Relaxed structures: amorphous Ti87Pb13 oxide

A learned potential made each cell by melting and quenching, and DFT then relaxed it at 0 K.

A cell of the glass, with its volume free (O65Pb5Ti30), relaxed in r2SCAN+rVV10:
100
Lattice="10.6505 0 0 0 10.6505 0 0 0 10.6505" pbc="T T T"
Ti 2.984 9.573 0.007
O 4.667 2.572 0.23
O 3.487 7.86 0.21
O 6.188 8.554 0.214
Ti 4.998 6.901 0.326
O 0.255 7.504 0.256
Ti 8.724 3.768 0.673
O 10.216 5.045 0.696
O 1.821 2.813 0.825
Ti 3.342 3.996 0.92
O 8.942 9.691 1.078
O 7.027 3.981 1.24
O 8.217 6.579 1.299
Ti 7.611 8.393 1.315
O 6.982 1.24 1.493
Ti 8.93 1.012 1.555
O 2.187 5.315 1.625
O 2.628 10.305 1.608
Ti 0.822 6.445 1.724
Ti 5.772 2.749 1.753
O 0.134 0.688 1.875
O 9.531 2.781 2.133
O 5.337 6.827 2.131
Ti 0.854 2.358 2.28
O 4.315 3.842 2.397
O 6.215 9.504 2.529
O 4.782 1.12 2.709
O 1.703 7.699 2.892
O 10.213 6.416 3.058
Ti 3.3 0.224 3.193
Ti 6.514 0.489 3.236
O 7.627 7.913 3.234
Pb 10.361 9.341 3.199
Ti 8.464 6.232 3.336
O 8.452 0.56 3.385
O 2.161 1.709 3.501
Ti 5.625 7.969 3.535
O 6.476 2.694 3.586
O 0.676 3.74 3.628
O 4.049 9.115 3.706
O 8.561 4.45 3.915
O 1.719 10.056 4.321
Ti 2.456 8.248 4.44
Pb 2.869 4.439 4.512
O 6.578 5.776 4.453
Ti 9.92 3.441 4.767
O 3.579 6.801 4.796
Ti 6.892 3.811 4.893
O 6.596 0.172 5.131
O 10.447 1.524 5.089
O 3.819 0.619 5.309
O 8.843 6.85 5.255
Ti 1.557 1.021 5.406
O 5.952 8.223 5.38
O 9.347 9.585 5.406
Ti 8.465 0.689 5.465
O 8.21 2.602 5.508
O 5.245 3.377 5.86
O 0.927 8.002 5.911
O 2.336 2.549 6.116
Ti 7.005 6.665 6.092
O 10.369 4.386 6.192
Ti 5.049 9.874 6.221
O 3.323 8.871 6.29
Ti 9.594 8.115 6.358
Ti 4.147 2.102 6.514
Ti 3.787 6.909 6.698
O 7.648 4.908 6.827
O 2.881 5.351 6.821
O 1.462 0.098 7.039
O 5.427 6.22 6.986
O 8.472 0.583 7.199
O 7.898 7.87 7.342
O 5.135 0.71 7.388
Ti 1.626 8.891 7.494
Ti 9.261 4.431 7.716
O 5.428 8.903 7.776
O 10.446 8.6 8.057
O 2.624 7.483 8.215
O 9.63 2.779 8.257
O 3.843 2.573 8.355
O 10.229 5.87 8.509
Pb 5.897 4.574 8.644
Pb 1.915 5.407 8.824
Ti 8.183 1.09 8.929
Pb 0.969 1.621 8.877
Ti 6.778 8.465 8.905
O 6.687 2.185 9.001
Ti 4.995 1.481 9.252
O 7.25 10.269 9.301
O 9.921 0.201 9.499
O 6.127 6.73 9.45
O 1.504 9.594 9.549
O 8.307 4.773 9.652
O 8.619 8.011 9.859
Ti 10.212 9.128 9.871
O 4.191 10.603 9.872
Ti 9.338 6.26 10.183
O 4.171 5.241 10.453
O 8.804 2.09 10.591

A cell of the glass, with its volume free (O64Pb4Ti30), relaxed in r2SCAN+rVV10:
98
Lattice="10.5487 0 0 0 10.5487 0 0 0 10.5487" pbc="T T T"
O 8.97 2.646 0.111
Ti 4.155 10.178 0.206
Pb 1.987 7.29 0.331
O 10.241 8.375 0.295
Ti 5.563 7.198 0.538
O 2.424 10.333 0.645
O 4.199 8.382 0.735
O 8.007 0 0.972
O 4.73 5.662 1.002
Ti 5.555 4.02 1.1
O 3.998 2.909 1.334
Ti 9.117 1.4 1.433
O 0.216 0.759 1.529
Pb 9.187 6.549 1.51
O 4.976 0.371 1.691
O 7.276 4.737 1.667
O 1.651 5.731 2.069
O 6.23 7.516 2.317
Ti 1.505 10.096 2.293
O 1.673 8.331 2.643
O 5.944 2.934 2.725
Ti 4.413 1.832 2.843
O 8.503 2.076 3.024
Pb 6.769 9.877 3.109
O 2.762 0.521 3.219
Ti 7.503 3.943 3.275
Ti 1.938 6.548 3.516
O 9.261 4.593 3.664
Ti 5.395 6.814 3.796
O 0.398 2.281 3.926
O 3.127 2.72 3.956
O 3.741 5.714 3.961
O 4.106 8.305 3.982
O 0.556 10.228 4.054
O 0.078 6.945 4.186
O 6.43 5.233 4.254
O 8.756 8.59 4.258
O 5.435 1.04 4.49
O 1.413 4.969 4.647
Ti 1.748 1.408 4.678
Ti 9.321 2.221 4.873
Ti 10.537 8.733 4.859
O 6.365 7.749 5.001
O 7.608 3.158 5.109
Ti 3.097 4.252 5.084
Ti 10.135 5.287 5.095
O 8.015 0.767 5.531
Ti 3.581 8.955 5.54
O 1.837 8.058 5.599
O 4.823 3.704 5.705
Ti 7.989 7.817 5.811
O 8.532 6.139 5.873
O 2.626 0.027 6.04
Ti 6.431 4.257 6.026
O 10.443 1.103 6.095
O 9.985 3.611 6.062
Ti 6.074 1.012 6.177
O 2.018 2.736 6.159
O 5.181 9.781 6.371
O 9.583 9.035 6.531
O 3.105 5.432 6.604
O 3.989 7.737 6.941
O 0.458 6.006 7.035
Ti 8.934 0.257 7.113
O 4.522 1.548 7.243
Ti 0.577 2.533 7.301
Ti 1.936 7.031 7.262
O 6.085 5.432 7.428
O 6.604 2.759 7.46
O 7.022 7.972 7.539
O 7.117 0.051 7.674
Ti 3.071 0.517 7.827
O 9.138 1.957 8.043
Ti 5.297 8.694 7.972
Ti 4.169 5.52 8.093
O 1.513 1.233 8.425
O 1.198 8.353 8.367
O 9.114 7.058 8.533
O 0.618 3.75 8.635
O 8.365 4.71 8.674
Ti 10.173 5.326 8.687
Ti 7.278 6.431 8.659
O 3.736 9.608 8.727
Ti 5.137 2.519 8.799
O 3.9 3.866 8.789
O 2.722 6.31 8.85
O 9.137 10.085 8.973
Ti 7.992 2.926 9.124
O 5.279 6.967 9.087
Ti 10.095 8.514 9.106
O 3.957 1.34 9.661
O 6.687 1.531 9.704
Ti 7.406 10.44 9.708
O 5.992 9.341 9.81
O 6.194 3.804 9.946
O 0.012 5.717 10.325
O 7.361 6.878 10.44
Pb 1.958 2.471 10.544
